Relaxed structures from a DFT study of SiH(NMe2)3 adsorbed on a free monolayer of MoS2

They can include metastable forms and reference structures, such as a clean host or a free molecule. Learned potentials proposed many of the starting structures, and made any amorphous part.

A slab (C6H19Mo16N3S32Si), relaxed in r2SCAN+rVV10 with the first atom held:
77
Lattice="12.6927 0 0 -6.3464 10.9922 0 0 0 24" pbc="T T F"
S 1.587 0.916 5
S 4.76 0.915 5
S 7.936 0.915 4.999
S 11.103 0.915 4.999
S -0.001 3.67 4.998
S 3.173 3.664 5.001
S 6.347 3.67 4.998
S 9.519 3.667 5
S -1.586 6.418 5.003
S 1.587 6.415 5.005
S 4.759 6.415 5.005
S 7.932 6.417 5.003
S -3.173 9.166 5.007
S -0.001 9.163 5.007
S 3.173 9.161 5.006
S 6.347 9.163 5.006
Mo -0.003 1.836 6.549
Mo 6.349 1.836 6.549
Mo 3.173 1.831 6.557
Mo 9.52 1.834 6.555
Mo -1.587 4.584 6.555
Mo 1.586 4.581 6.557
Mo 4.76 4.581 6.557
Mo 7.933 4.584 6.556
Mo -3.173 7.332 6.558
Mo 0 7.33 6.561
Mo 3.173 7.329 6.562
Mo 6.346 7.33 6.56
Mo -4.761 10.081 6.563
Mo -1.586 10.081 6.564
Mo 1.587 10.079 6.56
Mo 4.759 10.079 6.559
S 1.575 0.927 8.109
S 4.772 0.928 8.108
S 7.932 0.921 8.112
S 11.107 0.921 8.112
S -0.003 3.665 8.11
S 3.173 3.661 8.109
S 6.348 3.665 8.111
S 9.519 3.667 8.11
S -1.588 6.414 8.114
S 1.586 6.41 8.117
S 4.76 6.411 8.116
S 7.933 6.414 8.114
S -3.173 9.161 8.118
S 0.002 9.162 8.117
S 3.173 9.163 8.116
S 6.343 9.162 8.115
H 3.194 0.214 10.254
H 1.919 4.129 10.65
H 4.314 4.17 10.693
H -4.956 9.922 10.773
H -1.308 10.005 10.827
H 1.038 2.795 11.413
Si 3.157 0.937 11.548
H 5.211 2.871 11.498
C 1.909 3.442 11.507
H 6.232 10.543 11.468
N 3.126 2.655 11.552
C 4.314 3.486 11.553
H 0.138 10.673 11.597
C -5.417 10.281 11.695
C -0.904 10.371 11.772
N 1.655 0.431 12.207
N 4.652 0.487 12.26
H 1.794 4.055 12.412
H -5.433 9.448 12.412
H 4.369 4.105 12.46
H -0.889 9.531 12.482
H 0.08 1.261 13.338
C 1.123 0.934 13.454
C 5.114 1.004 13.53
H 6.145 1.375 13.459
H 1.704 1.79 13.799
H 4.484 1.833 13.855
H 1.142 0.169 14.243
H 5.094 0.234 14.314

A slab (C6H19Mo16N3S32Si), relaxed in r2SCAN+rVV10 with the first atom held:
77
Lattice="12.6927 0 0 -6.3464 10.9922 0 0 0 24" pbc="T T F"
S 1.587 0.916 5
S 4.759 0.916 4.996
S 7.936 0.916 4.993
S 11.11 0.916 4.998
S 0.003 3.663 4.997
S 3.174 3.663 4.997
S 6.347 3.664 4.992
S 9.523 3.664 4.992
S -1.583 6.413 4.992
S 1.59 6.411 4.994
S 4.762 6.413 4.994
S 7.935 6.414 4.992
S -3.172 9.163 4.997
S 0.002 9.162 4.994
S 3.178 9.161 4.996
S 6.349 9.162 4.998
Mo 6.348 1.832 6.548
Mo 9.521 1.832 6.55
Mo -1.584 4.581 6.549
Mo 4.762 4.58 6.549
Mo 7.934 4.58 6.546
Mo -3.169 7.329 6.548
Mo 0.004 7.329 6.547
Mo 3.176 7.329 6.55
Mo 6.349 7.328 6.55
Mo 1.589 10.076 6.549
Mo 0.001 1.833 6.555
Mo 3.175 1.832 6.554
Mo 1.589 4.581 6.553
Mo -4.758 10.076 6.555
Mo -1.584 10.076 6.552
Mo 4.762 10.077 6.554
S 1.589 0.916 8.11
S 4.764 0.916 8.108
S 7.934 0.915 8.103
S 11.105 0.917 8.11
S 0 3.667 8.11
S 3.177 3.666 8.108
S 6.347 3.663 8.102
S 9.521 3.667 8.101
S -1.581 6.414 8.102
S 1.589 6.414 8.106
S 4.761 6.412 8.105
S 7.938 6.412 8.1
S -3.17 9.158 8.109
S 0.003 9.16 8.105
S 3.174 9.16 8.107
S 6.348 9.158 8.11
H 8.121 3.082 10.552
H -1.923 4.73 10.563
H 6.846 5.5 10.558
H -3.154 6.876 10.593
H 8.727 1.526 11.134
H 6.984 1.839 11.106
H 5.212 5.021 11.053
H 5.72 6.713 11.184
C 7.965 2.302 11.299
C 6.064 5.674 11.299
C -2.227 4.578 11.608
C -3.413 6.667 11.64
H 10.387 3.507 11.789
N 9.2 5.236 11.87
H 8.326 7.144 11.86
H -1.42 4.977 12.24
H -2.639 7.137 12.264
N 8.056 2.856 12.63
N 6.574 5.435 12.629
Si 8.019 4.55 12.917
H 4.711 4.977 13.535
H 8.613 1.079 13.609
H 6.87 1.391 13.598
H 5.207 6.673 13.639
C 7.856 1.872 13.671
C 5.578 5.641 13.66
H 8.236 4.671 14.384
H 6.007 5.458 14.645
H 7.935 2.336 14.654

A slab (C6H19Mo16N3S32Si), relaxed in r2SCAN+rVV10 with the first atom held:
77
Lattice="12.6927 0 0 -6.3464 10.9922 0 0 0 24" pbc="T T F"
S 1.587 0.916 5
S 4.76 0.915 5.005
S 7.93 0.915 5.005
S 11.102 0.917 4.999
S -0.004 3.664 4.997
S 3.173 3.662 4.998
S 6.346 3.662 5.003
S 9.516 3.664 5.003
S -1.591 6.413 5.002
S 1.582 6.413 4.996
S 4.758 6.412 4.997
S 7.931 6.412 5.002
S -3.174 9.161 5.004
S -0.002 9.162 5.005
S 3.169 9.162 5
S 6.344 9.161 5
Mo -0.001 1.833 6.553
Mo 3.172 1.832 6.557
Mo 6.345 1.832 6.56
Mo 9.517 1.833 6.558
Mo -1.589 4.58 6.556
Mo 1.584 4.579 6.55
Mo 4.757 4.579 6.554
Mo 7.93 4.58 6.559
Mo -3.176 7.329 6.559
Mo -0.003 7.328 6.556
Mo 3.17 7.328 6.551
Mo 6.343 7.329 6.555
Mo -4.761 10.077 6.556
Mo -1.588 10.076 6.561
Mo 1.586 10.075 6.56
Mo 4.757 10.077 6.555
S 1.584 0.917 8.112
S 4.757 0.917 8.116
S 7.932 0.915 8.117
S 11.108 0.92 8.107
S 0 3.664 8.109
S 3.17 3.666 8.111
S 6.343 3.666 8.114
S 9.518 3.665 8.114
S -1.588 6.412 8.113
S 1.584 6.407 8.104
S 4.754 6.412 8.105
S 7.929 6.413 8.114
S -3.177 9.16 8.116
S 0 9.157 8.116
S 3.173 9.155 8.113
S 6.343 9.163 8.108
H 3.624 10.883 10.511
H 6.074 7.787 10.584
H 3.43 6.944 10.695
H 6.098 10.7 10.729
H 1.867 7.774 10.769
H 6.175 6.043 10.886
C 6.415 7.036 11.298
C 2.54 7.09 11.313
H 2.023 6.124 11.392
H 7.511 7.1 11.365
C 3.537 10.494 11.534
H 2.603 9.934 11.601
C 5.929 10.347 11.756
N 4.665 9.641 11.852
H 6.755 9.692 12.031
H 9.816 0.371 12.206
H 12.303 0.238 12.412
N 5.799 7.25 12.586
N 2.904 7.6 12.613
Si 4.459 8.275 12.884
H 1.043 8.497 13.085
H 5.865 5.238 13.252
C 1.774 7.784 13.495
C 6.174 6.246 13.561
H 7.262 6.231 13.703
H 1.248 6.836 13.66
H 4.469 8.563 14.345
H 5.712 6.459 14.526
H 2.107 8.161 14.463

The free adsorbate (C6H19N3Si), relaxed in r2SCAN+rVV10:
29
C6H19N3Si
Si 0.186 -0.115 -0.652
H 0.72 -0.443 -2.002
C 0.52 -2.861 -0.391
N -0.136 -1.65 0.051
C -0.747 -1.786 1.356
H 1.315 -3.178 0.3
H 0.966 -2.714 -1.375
H -0.197 -3.689 -0.465
H -1.227 -0.851 1.649
H -0.011 -2.05 2.13
H -1.514 -2.572 1.352
C -2.585 0.135 -0.685
N -1.286 0.761 -0.551
C -1.357 2.201 -0.702
H -2.496 -0.947 -0.613
H -3.051 0.377 -1.651
H -3.269 0.48 0.101
H -1.799 2.483 -1.668
H -0.363 2.64 -0.642
H -1.981 2.647 0.084
C 1.222 1.528 1.329
N 1.386 0.908 0.032
C 2.762 0.897 -0.415
H 0.172 1.512 1.627
H 1.551 2.576 1.309
H 1.806 1.016 2.107
H 3.42 0.355 0.281
H 2.84 0.421 -1.393
H 3.152 1.919 -0.504
